Relaxed structures: Ca3CuN2O

A uniaxial stress strained Ca3CuN2O along [001]. Positive strain is tensile. Indices refer to the conventional cell of the ordered crystal (P4/mmm). The atoms and the rest of the lattice relaxed, so that the only stress is the imposed one.

Ca3CuN2O (P4/mmm), relaxed in PBEsol (our DFT code):
{"group": "P4/mmm", "cell": {"a": 3.465, "c": 8.479}, "sites": [["Ca", "1a", 0, 0, 0], ["Ca", "2h", 0.5, 0.5, 0.2734], ["Cu", "1b", 0, 0, 0.5], ["N", "2g", 0, 0, 0.2888], ["O", "1c", 0.5, 0.5, 0]]}

Ca3CuN2O (P4/mmm), relaxed in r2SCAN+D3(BJ) (our DFT code):
{"group": "P4/mmm", "cell": {"a": 3.471, "c": 8.497}, "sites": [["Ca", "1a", 0, 0, 0], ["Ca", "2h", 0.5, 0.5, 0.2737], ["Cu", "1b", 0, 0, 0.5], ["N", "2g", 0, 0, 0.2893], ["O", "1c", 0.5, 0.5, 0]]}

Ca3CuN2O (P4/mmm), relaxed in HSE06 (our DFT code):
{"group": "P4/mmm", "cell": {"a": 3.495, "c": 8.569}, "sites": [["Ca", "1a", 0, 0, 0], ["Ca", "2h", 0.5, 0.5, 0.272], ["Cu", "1b", 0, 0, 0.5], ["N", "2g", 0, 0, 0.2896], ["O", "1c", 0.5, 0.5, 0]]}

Ca3CuN2O (P4/mmm), relaxed in HSE12s (our DFT code):
{"group": "P4/mmm", "cell": {"a": 3.485, "c": 8.566}, "sites": [["Ca", "1a", 0, 0, 0], ["Ca", "2h", 0.5, 0.5, 0.2711], ["Cu", "1b", 0, 0, 0.5], ["N", "2g", 0, 0, 0.2893], ["O", "1c", 0.5, 0.5, 0]]}

Ca3CuN2O (P4/mmm), relaxed in LDA (SIESTA):
{"group": "P4/mmm", "cell": {"a": 3.423, "c": 8.427}, "sites": [["Ca", "1a", 0, 0, 0], ["Ca", "2h", 0.5, 0.5, 0.2725], ["Cu", "1b", 0, 0, 0.5], ["N", "2g", 0, 0, 0.2877], ["O", "1c", 0.5, 0.5, 0]]}

Ca3CuN2O (P4/mmm), +1% uniaxial strain along [001], relaxed in r2SCAN (our DFT code):
{"group": "P4/mmm", "cell": {"a": 3.484, "c": 8.616}, "sites": [["Ca", "1a", 0, 0, 0], ["Ca", "2h", 0.5, 0.5, 0.2734], ["Cu", "1b", 0, 0, 0.5], ["N", "2g", 0, 0, 0.2909], ["O", "1c", 0.5, 0.5, 0]]}

Ca3CuN2O (P4/mmm), +1% uniaxial strain along [001], relaxed in PBEsol (our DFT code):
{"group": "P4/mmm", "cell": {"a": 3.458, "c": 8.564}, "sites": [["Ca", "1a", 0, 0, 0], ["Ca", "2h", 0.5, 0.5, 0.2734], ["Cu", "1b", 0, 0, 0.5], ["N", "2g", 0, 0, 0.29], ["O", "1c", 0.5, 0.5, 0]]}

Ca3CuN2O (P4/mmm), +1% uniaxial strain along [001], relaxed in r2SCAN+D3(BJ) (our DFT code):
{"group": "P4/mmm", "cell": {"a": 3.463, "c": 8.582}, "sites": [["Ca", "1a", 0, 0, 0], ["Ca", "2h", 0.5, 0.5, 0.2736], ["Cu", "1b", 0, 0, 0.5], ["N", "2g", 0, 0, 0.2905], ["O", "1c", 0.5, 0.5, 0]]}

Ca3CuN2O (P4/mmm), +1% uniaxial strain along [001], relaxed in HSE06 (our DFT code):
{"group": "P4/mmm", "cell": {"a": 3.487, "c": 8.655}, "sites": [["Ca", "1a", 0, 0, 0], ["Ca", "2h", 0.5, 0.5, 0.272], ["Cu", "1b", 0, 0, 0.5], ["N", "2g", 0, 0, 0.2907], ["O", "1c", 0.5, 0.5, 0]]}

Ca3CuN2O (P4/mmm), +1% uniaxial strain along [001], relaxed in HSE12s (our DFT code):
{"group": "P4/mmm", "cell": {"a": 3.477, "c": 8.651}, "sites": [["Ca", "1a", 0, 0, 0], ["Ca", "2h", 0.5, 0.5, 0.2711], ["Cu", "1b", 0, 0, 0.5], ["N", "2g", 0, 0, 0.2905], ["O", "1c", 0.5, 0.5, 0]]}

Ca3CuN2O (P4/mmm), +1% uniaxial strain along [001], relaxed in LDA (SIESTA):
{"group": "P4/mmm", "cell": {"a": 3.416, "c": 8.511}, "sites": [["Ca", "1a", 0, 0, 0], ["Ca", "2h", 0.5, 0.5, 0.2723], ["Cu", "1b", 0, 0, 0.5], ["N", "2g", 0, 0, 0.2889], ["O", "1c", 0.5, 0.5, 0]]}

Ca3CuN2O (P4/mmm), +2% uniaxial strain along [001], relaxed in r2SCAN (our DFT code):
{"group": "P4/mmm", "cell": {"a": 3.476, "c": 8.701}, "sites": [["Ca", "1a", 0, 0, 0], ["Ca", "2h", 0.5, 0.5, 0.2735], ["Cu", "1b", 0, 0, 0.5], ["N", "2g", 0, 0, 0.2921], ["O", "1c", 0.5, 0.5, 0]]}

Ca3CuN2O (P4/mmm), +2% uniaxial strain along [001], relaxed in PBEsol (our DFT code):
{"group": "P4/mmm", "cell": {"a": 3.45, "c": 8.649}, "sites": [["Ca", "1a", 0, 0, 0], ["Ca", "2h", 0.5, 0.5, 0.2734], ["Cu", "1b", 0, 0, 0.5], ["N", "2g", 0, 0, 0.2913], ["O", "1c", 0.5, 0.5, 0]]}

Ca3CuN2O (P4/mmm), +2% uniaxial strain along [001], relaxed in r2SCAN+D3(BJ) (our DFT code):
{"group": "P4/mmm", "cell": {"a": 3.456, "c": 8.667}, "sites": [["Ca", "1a", 0, 0, 0], ["Ca", "2h", 0.5, 0.5, 0.2736], ["Cu", "1b", 0, 0, 0.5], ["N", "2g", 0, 0, 0.2918], ["O", "1c", 0.5, 0.5, 0]]}

Ca3CuN2O (P4/mmm), +2% uniaxial strain along [001], relaxed in HSE06 (our DFT code):
{"group": "P4/mmm", "cell": {"a": 3.479, "c": 8.741}, "sites": [["Ca", "1a", 0, 0, 0], ["Ca", "2h", 0.5, 0.5, 0.2721], ["Cu", "1b", 0, 0, 0.5], ["N", "2g", 0, 0, 0.292], ["O", "1c", 0.5, 0.5, 0]]}

Ca3CuN2O (P4/mmm), +2% uniaxial strain along [001], relaxed in HSE12s (our DFT code):
{"group": "P4/mmm", "cell": {"a": 3.47, "c": 8.737}, "sites": [["Ca", "1a", 0, 0, 0], ["Ca", "2h", 0.5, 0.5, 0.2712], ["Cu", "1b", 0, 0, 0.5], ["N", "2g", 0, 0, 0.2917], ["O", "1c", 0.5, 0.5, 0]]}

Ca3CuN2O (P4/mmm), +2% uniaxial strain along [001], relaxed in LDA (SIESTA):
{"group": "P4/mmm", "cell": {"a": 3.409, "c": 8.595}, "sites": [["Ca", "1a", 0, 0, 0], ["Ca", "2h", 0.5, 0.5, 0.2723], ["Cu", "1b", 0, 0, 0.5], ["N", "2g", 0, 0, 0.2901], ["O", "1c", 0.5, 0.5, 0]]}

Ca3CuN2O (P4/mmm), +3% uniaxial strain along [001], relaxed in r2SCAN (our DFT code):
{"group": "P4/mmm", "cell": {"a": 3.469, "c": 8.786}, "sites": [["Ca", "1a", 0, 0, 0], ["Ca", "2h", 0.5, 0.5, 0.2737], ["Cu", "1b", 0, 0, 0.5], ["N", "2g", 0, 0, 0.2934], ["O", "1c", 0.5, 0.5, 0]]}

Ca3CuN2O (P4/mmm), +3% uniaxial strain along [001], relaxed in PBEsol (our DFT code):
{"group": "P4/mmm", "cell": {"a": 3.443, "c": 8.734}, "sites": [["Ca", "1a", 0, 0, 0], ["Ca", "2h", 0.5, 0.5, 0.2737], ["Cu", "1b", 0, 0, 0.5], ["N", "2g", 0, 0, 0.2926], ["O", "1c", 0.5, 0.5, 0]]}

Ca3CuN2O (P4/mmm), +3% uniaxial strain along [001], relaxed in r2SCAN+D3(BJ) (our DFT code):
{"group": "P4/mmm", "cell": {"a": 3.449, "c": 8.752}, "sites": [["Ca", "1a", 0, 0, 0], ["Ca", "2h", 0.5, 0.5, 0.2738], ["Cu", "1b", 0, 0, 0.5], ["N", "2g", 0, 0, 0.293], ["O", "1c", 0.5, 0.5, 0]]}

Ca3CuN2O (P4/mmm), +3% uniaxial strain along [001], relaxed in HSE06 (our DFT code):
{"group": "P4/mmm", "cell": {"a": 3.471, "c": 8.826}, "sites": [["Ca", "1a", 0, 0, 0], ["Ca", "2h", 0.5, 0.5, 0.2723], ["Cu", "1b", 0, 0, 0.5], ["N", "2g", 0, 0, 0.2933], ["O", "1c", 0.5, 0.5, 0]]}

Ca3CuN2O (P4/mmm), +3% uniaxial strain along [001], relaxed in HSE12s (our DFT code):
{"group": "P4/mmm", "cell": {"a": 3.462, "c": 8.822}, "sites": [["Ca", "1a", 0, 0, 0], ["Ca", "2h", 0.5, 0.5, 0.2714], ["Cu", "1b", 0, 0, 0.5], ["N", "2g", 0, 0, 0.2929], ["O", "1c", 0.5, 0.5, 0]]}

Ca3CuN2O (P4/mmm), +3% uniaxial strain along [001], relaxed in LDA (SIESTA):
{"group": "P4/mmm", "cell": {"a": 3.402, "c": 8.679}, "sites": [["Ca", "1a", 0, 0, 0], ["Ca", "2h", 0.5, 0.5, 0.2723], ["Cu", "1b", 0, 0, 0.5], ["N", "2g", 0, 0, 0.2914], ["O", "1c", 0.5, 0.5, 0]]}

Ca3CuN2O (P4/mmm), +3% uniaxial strain along [001], other dimensions held, relaxed in r2SCAN (our DFT code):
{"group": "P4/mmm", "cell": {"a": 3.492, "c": 8.786}, "sites": [["Ca", "1a", 0, 0, 0], ["Ca", "2h", 0.5, 0.5, 0.2735], ["Cu", "1b", 0, 0, 0.5], ["N", "2g", 0, 0, 0.2933], ["O", "1c", 0.5, 0.5, 0]]}

Ca3CuN2O (P4/mmm), +3% uniaxial strain along [001], other dimensions held, relaxed in PBEsol (our DFT code):
{"group": "P4/mmm", "cell": {"a": 3.465, "c": 8.734}, "sites": [["Ca", "1a", 0, 0, 0], ["Ca", "2h", 0.5, 0.5, 0.2735], ["Cu", "1b", 0, 0, 0.5], ["N", "2g", 0, 0, 0.2925], ["O", "1c", 0.5, 0.5, 0]]}

Ca3CuN2O (P4/mmm), +3% uniaxial strain along [001], other dimensions held, relaxed in r2SCAN+D3(BJ) (our DFT code):
{"group": "P4/mmm", "cell": {"a": 3.471, "c": 8.752}, "sites": [["Ca", "1a", 0, 0, 0], ["Ca", "2h", 0.5, 0.5, 0.2736], ["Cu", "1b", 0, 0, 0.5], ["N", "2g", 0, 0, 0.2929], ["O", "1c", 0.5, 0.5, 0]]}

Ca3CuN2O (P4/mmm), +3% uniaxial strain along [001], other dimensions held, relaxed in HSE06 (our DFT code):
{"group": "P4/mmm", "cell": {"a": 3.495, "c": 8.826}, "sites": [["Ca", "1a", 0, 0, 0], ["Ca", "2h", 0.5, 0.5, 0.2721], ["Cu", "1b", 0, 0, 0.5], ["N", "2g", 0, 0, 0.2931], ["O", "1c", 0.5, 0.5, 0]]}

Ca3CuN2O (P4/mmm), +3% uniaxial strain along [001], other dimensions held, relaxed in HSE12s (our DFT code):
{"group": "P4/mmm", "cell": {"a": 3.485, "c": 8.822}, "sites": [["Ca", "1a", 0, 0, 0], ["Ca", "2h", 0.5, 0.5, 0.2711], ["Cu", "1b", 0, 0, 0.5], ["N", "2g", 0, 0, 0.2927], ["O", "1c", 0.5, 0.5, 0]]}

Ca3CuN2O (P4/mmm), +3% uniaxial strain along [001], other dimensions held, relaxed in LDA (SIESTA):
{"group": "P4/mmm", "cell": {"a": 3.423, "c": 8.679}, "sites": [["Ca", "1a", 0, 0, 0], ["Ca", "2h", 0.5, 0.5, 0.2722], ["Cu", "1b", 0, 0, 0.5], ["N", "2g", 0, 0, 0.2913], ["O", "1c", 0.5, 0.5, 0]]}
